Relaxed structures: Im-3m Mo(100) on Pnma TiSi(210)

10 cells of Mo(100) on 2 of TiSi(210), with [013] along [1-20]; the film is strained by +0.2% and −2.2% in the plane and +0.7% along its normal. The learned potential PET-MAD placed the film on the substrate, for up to three pairs of terminations. DFT then relaxed up to 6 Å on each side of the interface, with the rest of the substrate held and the rest of the film rigid, and the same atoms of each slab alone.

The interface (Mo80Si40Ti40), relaxed in r2SCAN+rVV10:
160
Lattice="0 9.7399 0 -9.9762 0 0 0 0 38.4" pbc="T T F"
Si -9.239 1.668 7.538
Si -4.251 1.668 7.538
Si -8.221 6.538 7.537
Si -3.233 6.538 7.537
Ti -8.096 4.033 7.977
Ti -3.108 4.033 7.977
Ti -9.363 8.901 7.976
Ti -4.375 8.901 7.976
Si -6.817 8.303 8.249
Si -1.829 8.303 8.249
Si -5.653 3.433 8.251
Si -0.665 3.433 8.251
Ti -6.835 1.139 8.394
Ti -1.847 1.139 8.394
Ti -5.636 6.01 8.397
Ti -0.648 6.01 8.397
Si -9.316 4.338 10.121
Si -4.328 4.338 10.121
Si -8.144 9.208 10.119
Si -3.156 9.208 10.119
Ti -9.322 1.777 10.207
Ti -4.334 1.777 10.207
Ti -8.137 6.647 10.206
Ti -3.149 6.647 10.206
Ti -6.868 3.752 10.717
Ti -1.88 3.752 10.717
Ti -5.604 8.623 10.718
Ti -0.616 8.623 10.718
Si -6.733 1.203 10.897
Si -1.745 1.203 10.897
Si -5.738 6.073 10.897
Si -0.75 6.073 10.897
Si -8.204 2.121 12.512
Si -3.216 2.121 12.512
Si -9.254 6.991 12.512
Si -4.266 6.991 12.512
Ti -9.337 4.425 12.658
Ti -4.349 4.425 12.658
Ti -8.121 9.295 12.658
Ti -3.133 9.295 12.658
Ti -5.627 1.549 13.15
Ti -0.639 1.549 13.15
Ti -6.843 6.419 13.15
Ti -1.855 6.419 13.15
Si -5.683 8.727 13.219
Si -1.769 3.849 13.328
Si -6.772 3.853 13.286
Si -0.725 8.724 13.315
Si -8.218 4.796 14.941
Si -3.222 4.809 14.949
Si -4.267 9.694 14.879
Si -9.262 9.63 14.99
Ti -8.122 2.235 15.081
Ti -3.151 2.265 15.127
Ti -9.358 7.098 15.091
Ti -4.373 7.121 15.05
Ti -6.841 9.135 15.344
Ti -5.65 4.262 15.543
Si -0.687 1.645 15.704
Si -5.692 1.696 15.723
Ti -0.625 4.207 15.682
Si -6.883 6.583 15.698
Ti -1.859 9.107 15.653
Si -1.775 6.515 15.754
Si -3.191 7.501 17.338
Ti -4.364 -0.001 17.371
Si -9.249 2.466 17.523
Ti -8.19 4.936 17.495
Ti -3.227 4.931 17.523
Si -4.376 2.598 17.63
Ti -9.422 9.684 17.604
Ti -5.593 7.052 17.744
Si -6.881 9.21 17.701
Ti -1.999 2.045 17.772
Ti -6.788 1.966 18.023
Si -5.809 4.526 18.053
Ti -0.813 6.755 18.16
Si -0.59 4.171 18.362
Si -1.95 9.324 18.548
Si -8.229 7.365 18.627
Mo -3.968 0.794 19.875
Mo -3.193 7.413 19.87
Mo -0.925 1.592 19.98
Mo -8.267 2.717 19.968
Mo -6.235 6.202 20.01
Mo -5.021 3.47 20.07
Mo -2.151 4.557 20.13
Mo -9.187 5.516 20.09
Mo -0.118 8.421 20.075
Mo -7.12 9.391 20.073
Mo -5.113 8.409 21.437
Mo -9.084 0.623 21.536
Mo -6.135 1.601 21.488
Mo -3.077 2.542 21.536
Mo -4.124 5.475 21.546
Mo -2.145 9.383 21.468
Mo -0.13 3.555 21.591
Mo -7.135 4.506 21.584
Mo -1.157 6.486 21.552
Mo -8.091 7.437 21.552
Mo -4.128 0.609 23.099
Mo -1.127 1.584 23.144
Mo -6.101 6.471 23.141
Mo -3.136 7.442 23.107
Mo -7.095 9.39 23.143
Mo -8.104 2.564 23.151
Mo -5.115 3.532 23.158
Mo -2.135 4.516 23.172
Mo -9.113 5.494 23.175
Mo -0.127 8.412 23.162
Mo -9.107 0.617 24.676
Mo -6.112 1.591 24.668
Mo -3.121 2.561 24.682
Mo -0.133 3.541 24.695
Mo -7.113 4.516 24.698
Mo -4.121 5.492 24.682
Mo -1.137 6.472 24.684
Mo -8.104 7.443 24.677
Mo -5.11 8.416 24.654
Mo -2.123 9.382 24.662
Mo -4.12 0.621 26.295
Mo -1.127 1.595 26.295
Mo -8.11 2.569 26.295
Mo -5.117 3.543 26.295
Mo -2.125 4.517 26.295
Mo -9.108 5.491 26.295
Mo -6.115 6.465 26.295
Mo -3.122 7.439 26.295
Mo -0.13 8.413 26.295
Mo -7.113 9.387 26.295
Mo -9.107 0.623 27.841
Mo -6.114 1.597 27.841
Mo -3.121 2.571 27.841
Mo -0.128 3.545 27.841
Mo -7.111 4.519 27.841
Mo -4.119 5.493 27.841
Mo -1.126 6.467 27.841
Mo -8.109 7.441 27.841
Mo -5.116 8.415 27.841
Mo -2.123 9.389 27.841
Mo -4.117 0.622 29.511
Mo -1.124 1.596 29.511
Mo -8.107 2.57 29.511
Mo -5.114 3.544 29.511
Mo -2.122 4.518 29.511
Mo -9.105 5.492 29.511
Mo -6.112 6.466 29.511
Mo -3.119 7.44 29.511
Mo -0.126 8.414 29.511
Mo -7.11 9.388 29.511
Mo -9.099 0.623 30.89
Mo -6.106 1.597 30.89
Mo -3.113 2.571 30.89
Mo -0.12 3.545 30.89
Mo -7.104 4.519 30.89
Mo -4.111 5.493 30.89
Mo -1.118 6.467 30.89
Mo -8.101 7.441 30.89
Mo -5.108 8.415 30.89
Mo -2.115 9.389 30.89

The strained slab of Im-3m Mo(100) alone (Mo80), relaxed in r2SCAN+rVV10:
80
Lattice="0 9.7399 0 -9.9762 0 0 0 0 24" pbc="T T F"
Mo -4.226 0.439 6.618
Mo -1 1.765 6.617
Mo -8.221 2.385 6.617
Mo -4.986 3.716 6.618
Mo -2.236 4.328 6.617
Mo -8.978 5.66 6.617
Mo -6.229 6.275 6.618
Mo -2.993 7.604 6.618
Mo -0.236 8.225 6.617
Mo -6.988 9.551 6.619
Mo -9.108 0.6 8.054
Mo -6.103 1.598 8.051
Mo -3.123 2.544 8.057
Mo -0.118 3.55 8.053
Mo -7.11 4.489 8.056
Mo -4.103 5.501 8.056
Mo -1.12 6.441 8.053
Mo -8.091 7.445 8.057
Mo -5.112 8.393 8.051
Mo -2.107 9.39 8.053
Mo -4.113 0.607 9.68
Mo -1.118 1.588 9.682
Mo -8.103 2.557 9.681
Mo -5.109 3.534 9.682
Mo -2.117 4.508 9.683
Mo -9.097 5.482 9.683
Mo -6.104 6.455 9.682
Mo -3.111 7.433 9.68
Mo -0.12 8.401 9.681
Mo -7.102 9.383 9.68
Mo -9.1 0.613 11.219
Mo -6.109 1.584 11.22
Mo -3.115 2.56 11.216
Mo -0.123 3.533 11.216
Mo -7.103 4.508 11.216
Mo -4.11 5.482 11.216
Mo -1.115 6.457 11.218
Mo -8.099 7.43 11.217
Mo -5.106 8.406 11.22
Mo -2.116 9.376 11.219
Mo -4.111 0.612 12.83
Mo -1.118 1.586 12.83
Mo -8.101 2.56 12.83
Mo -5.108 3.534 12.83
Mo -2.115 4.508 12.83
Mo -9.099 5.482 12.83
Mo -6.106 6.456 12.83
Mo -3.113 7.43 12.83
Mo -0.12 8.404 12.83
Mo -7.104 9.378 12.83
Mo -9.097 0.614 14.377
Mo -6.104 1.588 14.377
Mo -3.112 2.562 14.377
Mo -0.119 3.536 14.377
Mo -7.102 4.51 14.377
Mo -4.109 5.484 14.377
Mo -1.116 6.458 14.377
Mo -8.1 7.432 14.377
Mo -5.107 8.406 14.377
Mo -2.114 9.38 14.377
Mo -4.108 0.613 16.047
Mo -1.115 1.587 16.047
Mo -8.098 2.561 16.047
Mo -5.105 3.535 16.047
Mo -2.112 4.509 16.047
Mo -9.096 5.483 16.047
Mo -6.103 6.457 16.047
Mo -3.11 7.431 16.047
Mo -0.117 8.405 16.047
Mo -7.101 9.379 16.047
Mo -9.09 0.614 17.425
Mo -6.097 1.587 17.425
Mo -3.104 2.562 17.425
Mo -0.111 3.535 17.425
Mo -7.094 4.51 17.425
Mo -4.101 5.483 17.425
Mo -1.109 6.457 17.425
Mo -8.092 7.431 17.425
Mo -5.099 8.405 17.425
Mo -2.106 9.379 17.425
